Relaxed structures from a DFT study of a free-standing (100) film of 8 cation layers cut from anatase (I41/amd) TiO2; 2×1 cell, with 2 × (O replaced by 2 F) on each face per 72 Å² cell

They can include metastable forms, forms that only their symmetry keeps from distorting, and reference structures, such as a clean host or a free molecule. Many lattices were held, and may come from another functional. Learned potentials proposed many of the starting structures, and made any amorphous part.

A film (8 F, 60 O and 32 Ti atoms), relaxed in r2SCAN+rVV10:
100
Lattice="7.5494 0 0 0 9.5298 0 0 0 31.1" pbc="T T F"
F 0.016 9.232 7.003
F 3.791 9.232 7.003
Ti 0.013 9.486 8.738
Ti 3.788 9.486 8.738
O 0.015 1.928 8.785
O 3.79 1.928 8.785
O 1.902 0.298 8.912
O 5.677 0.298 8.912
O 1.903 4.139 8.944
O 5.677 4.139 8.944
F 0.015 7.504 8.931
F 3.79 7.504 8.931
Ti 1.902 2.333 9.138
Ti 5.677 2.333 9.138
Ti 1.903 4.711 10.689
Ti 5.677 4.711 10.689
O 0.016 5.108 10.807
O 3.79 5.108 10.807
O 1.903 6.694 10.75
O 5.678 6.694 10.75
O 0.016 9.065 10.791
O 3.791 9.065 10.791
O 1.903 2.638 10.882
O 5.678 2.638 10.882
Ti 0.016 7.106 10.876
Ti 3.79 7.106 10.876
Ti 0.015 9.486 12.618
Ti 3.79 9.486 12.618
O 1.903 0.342 12.713
O 5.678 0.342 12.713
O 1.903 4.292 12.694
O 5.678 4.292 12.694
O 0.016 7.494 12.699
O 3.791 7.494 12.699
O 0.016 1.928 12.754
O 3.79 1.928 12.754
Ti 1.903 2.324 12.844
Ti 5.678 2.324 12.844
Ti 1.902 4.763 14.512
Ti 5.677 4.763 14.512
O 1.903 2.764 14.641
O 5.678 2.764 14.641
O 0.016 5.159 14.579
O 3.79 5.159 14.579
O 1.903 6.741 14.601
O 5.678 6.741 14.601
O 0.016 9.108 14.592
O 3.79 9.108 14.592
Ti 0.015 7.146 14.665
Ti 3.79 7.146 14.665
Ti 0.015 0 16.434
Ti 3.79 0 16.434
O 1.903 0.406 16.499
O 5.678 0.406 16.499
O 0.016 1.988 16.521
O 3.79 1.988 16.521
O 1.904 4.382 16.458
O 5.678 4.382 16.458
O 0.016 7.568 16.508
O 3.791 7.568 16.508
Ti 1.903 2.383 16.588
Ti 5.678 2.383 16.588
Ti 1.904 4.822 18.256
Ti 5.678 4.822 18.256
O 0.017 5.218 18.346
O 3.791 5.218 18.346
O 1.904 2.855 18.406
O 5.679 2.855 18.406
O 1.904 6.804 18.387
O 5.679 6.804 18.387
O 0.016 9.182 18.401
O 3.791 9.182 18.401
Ti 0.016 7.19 18.481
Ti 3.791 7.19 18.481
Ti 0.017 0.04 20.223
Ti 3.791 0.04 20.223
O 1.905 4.508 20.218
O 5.679 4.508 20.218
O 1.904 0.452 20.35
O 5.679 0.452 20.35
O 0.017 2.038 20.293
O 3.791 2.038 20.293
O 0.018 7.611 20.308
O 3.792 7.611 20.308
Ti 1.904 2.436 20.411
Ti 5.678 2.436 20.411
Ti 1.905 4.814 21.962
Ti 5.68 4.814 21.962
O 1.904 3.008 22.156
O 5.679 3.008 22.156
O 1.905 6.849 22.187
O 5.68 6.849 22.187
F 0.017 9.172 22.169
F 3.791 9.172 22.168
O 0.017 5.219 22.315
O 3.792 5.219 22.315
Ti 0.016 7.19 22.362
Ti 3.791 7.19 22.362
F 0.019 7.444 24.097
F 3.794 7.444 24.097

A film (8 F, 60 O and 32 Ti atoms), relaxed in r2SCAN+rVV10:
100
Lattice="7.5494 0 0 0 9.5298 0 0 0 31" pbc="T T F"
F 1.845 2.615 6.984
F 0.049 9.294 6.985
Ti 7.501 0.031 8.719
Ti 1.941 2.349 8.718
O 5.636 0.343 8.763
O 1.917 0.419 8.83
O 3.807 2.037 8.762
O 7.526 1.962 8.828
O 5.706 4.221 8.9
F 1.855 4.347 8.893
F 0.039 7.563 8.893
O 3.738 7.689 8.9
Ti 5.666 2.423 9.072
Ti 3.777 9.487 9.073
O 1.921 2.788 10.744
Ti 5.673 4.767 10.657
O 3.771 5.17 10.706
O 5.673 6.74 10.707
Ti 3.771 7.143 10.657
O 7.524 9.121 10.745
O 5.627 2.701 10.828
Ti 1.888 4.75 10.823
O 0.012 5.154 10.769
O 1.883 6.756 10.768
Ti 0.007 7.159 10.823
O 3.817 9.209 10.829
Ti 7.548 0.003 12.592
O 1.888 0.398 12.645
O 0.007 1.983 12.643
Ti 1.896 2.377 12.592
O 5.67 0.395 12.72
O 3.775 1.986 12.721
O 5.661 4.342 12.652
O 1.902 4.367 12.65
O 7.544 7.543 12.65
O 3.784 7.568 12.652
Ti 3.776 0.008 12.771
Ti 5.669 2.373 12.77
O 1.876 2.785 14.55
Ti 5.673 4.775 14.486
O 0.008 5.165 14.541
O 3.776 5.162 14.545
O 1.889 6.745 14.542
O 5.669 6.747 14.544
Ti 3.772 7.134 14.486
O 0.019 9.125 14.55
O 5.684 2.778 14.582
Ti 1.885 4.751 14.595
Ti 0.011 7.159 14.595
O 3.763 9.131 14.582
Ti 1.886 2.393 16.406
O 5.684 4.367 16.419
O 3.764 7.543 16.419
Ti 0.011 9.516 16.406
Ti 3.773 0.011 16.515
O 1.889 0.4 16.459
O 5.67 0.398 16.458
O 0.008 1.98 16.46
O 3.777 1.983 16.456
Ti 5.674 2.37 16.516
O 1.876 4.36 16.451
O 0.02 7.55 16.451
Ti 5.669 4.772 18.231
Ti 3.777 7.137 18.23
O 5.662 2.803 18.349
O 3.776 5.159 18.28
O 5.671 6.75 18.281
O 3.784 9.107 18.349
O 1.903 2.778 18.35
Ti 1.897 4.768 18.409
O 0.008 5.162 18.358
O 1.889 6.747 18.356
Ti 0 7.142 18.409
O 7.545 9.132 18.35
O 1.885 0.389 20.232
O 0.013 1.991 20.232
Ti 1.89 2.394 20.178
O 5.628 4.443 20.172
O 3.818 7.466 20.172
Ti 0.008 9.516 20.178
Ti 3.772 0.002 20.344
O 5.675 0.405 20.294
O 3.772 1.975 20.295
Ti 5.675 2.378 20.344
O 1.922 4.356 20.256
O 7.526 7.553 20.256
Ti 5.668 4.722 21.929
Ti 3.779 7.187 21.928
F 1.857 2.798 22.108
O 5.708 2.924 22.101
O 3.74 8.986 22.101
F 0.041 9.112 22.108
O 3.809 5.108 22.239
O 7.528 5.183 22.171
O 1.919 6.726 22.171
O 5.638 6.802 22.238
Ti 1.943 4.796 22.282
Ti 7.504 7.114 22.282
F 1.847 4.53 24.016
F 0.052 7.379 24.016

A film (8 F, 60 O and 32 Ti atoms), relaxed in r2SCAN+rVV10:
100
Lattice="7.5494 0 0 0 9.5298 0 0 0 31.1" pbc="T T F"
F 1.937 2.555 7.03
F 3.716 9.252 7.021
O 5.689 0.295 8.79
O 7.515 1.989 8.8
Ti 1.832 2.294 8.766
Ti 3.825 9.514 8.754
O 1.855 0.367 8.873
O 3.8 1.912 8.875
O 5.62 4.176 8.925
F 1.912 4.308 8.905
F 3.738 7.522 8.94
O 0.034 7.639 8.958
Ti 5.659 2.378 9.108
Ti 7.544 9.435 9.106
Ti 5.65 4.731 10.679
O 0.004 5.139 10.729
Ti 0.002 7.109 10.727
O 1.855 2.761 10.774
Ti 1.888 4.713 10.816
O 3.761 5.121 10.78
O 1.891 6.725 10.822
O 5.65 6.704 10.767
O 3.806 9.088 10.785
O 5.699 2.669 10.862
Ti 3.766 7.128 10.877
O 7.498 9.181 10.868
Ti 1.875 2.342 12.648
Ti 3.779 9.512 12.628
O 1.884 0.374 12.68
O 3.77 1.955 12.674
O 5.662 4.321 12.673
O 1.873 4.351 12.659
O 3.779 7.522 12.701
O 7.542 7.553 12.717
O 5.657 0.369 12.767
O 7.548 1.962 12.752
Ti 5.663 2.349 12.807
Ti 7.546 9.493 12.793
Ti 1.891 4.733 14.541
Ti 5.651 4.772 14.499
O 1.903 2.784 14.572
O 5.639 2.777 14.614
O 0 5.162 14.551
O 3.766 5.16 14.553
O 1.887 6.744 14.609
O 5.655 6.741 14.604
Ti 0.005 7.124 14.604
O 0.02 9.134 14.63
O 3.75 9.123 14.59
Ti 3.763 7.154 14.653
O 1.876 4.384 16.433
O 5.664 4.382 16.439
Ti 3.771 9.528 16.44
O 1.882 0.404 16.513
O 5.66 0.4 16.506
O 3.772 1.983 16.483
O 7.545 1.988 16.481
Ti 1.881 2.374 16.496
O 3.775 7.566 16.5
O 7.541 7.568 16.509
Ti 7.545 9.512 16.509
Ti 5.661 2.379 16.553
Ti 5.655 4.803 18.24
Ti 1.887 4.784 18.253
O 3.768 5.196 18.321
O 7.548 5.197 18.331
O 1.884 2.841 18.363
O 5.658 2.838 18.377
O 1.885 6.784 18.38
O 5.657 6.78 18.382
O 3.772 9.165 18.398
O 7.544 9.171 18.412
Ti 0 7.158 18.452
Ti 3.767 7.171 18.466
Ti 3.771 0.014 20.223
Ti 7.545 0.008 20.249
O 1.887 4.485 20.199
O 5.654 4.482 20.201
O 1.882 0.427 20.347
O 3.771 2.011 20.255
O 7.545 2.013 20.263
O 3.77 7.586 20.297
O 7.545 7.589 20.301
O 5.659 0.426 20.357
Ti 1.882 2.408 20.363
Ti 5.659 2.409 20.383
Ti 1.886 4.768 21.949
Ti 5.655 4.776 21.946
O 1.885 2.965 22.12
O 5.656 2.969 22.131
O 1.885 6.807 22.17
O 5.656 6.806 22.169
F 0 9.139 22.175
F 3.767 9.137 22.163
O 3.769 5.177 22.305
O 7.546 5.174 22.299
Ti 7.548 7.141 22.339
Ti 3.77 7.151 22.344
F 3.771 7.404 24.079
F 7.544 7.396 24.075
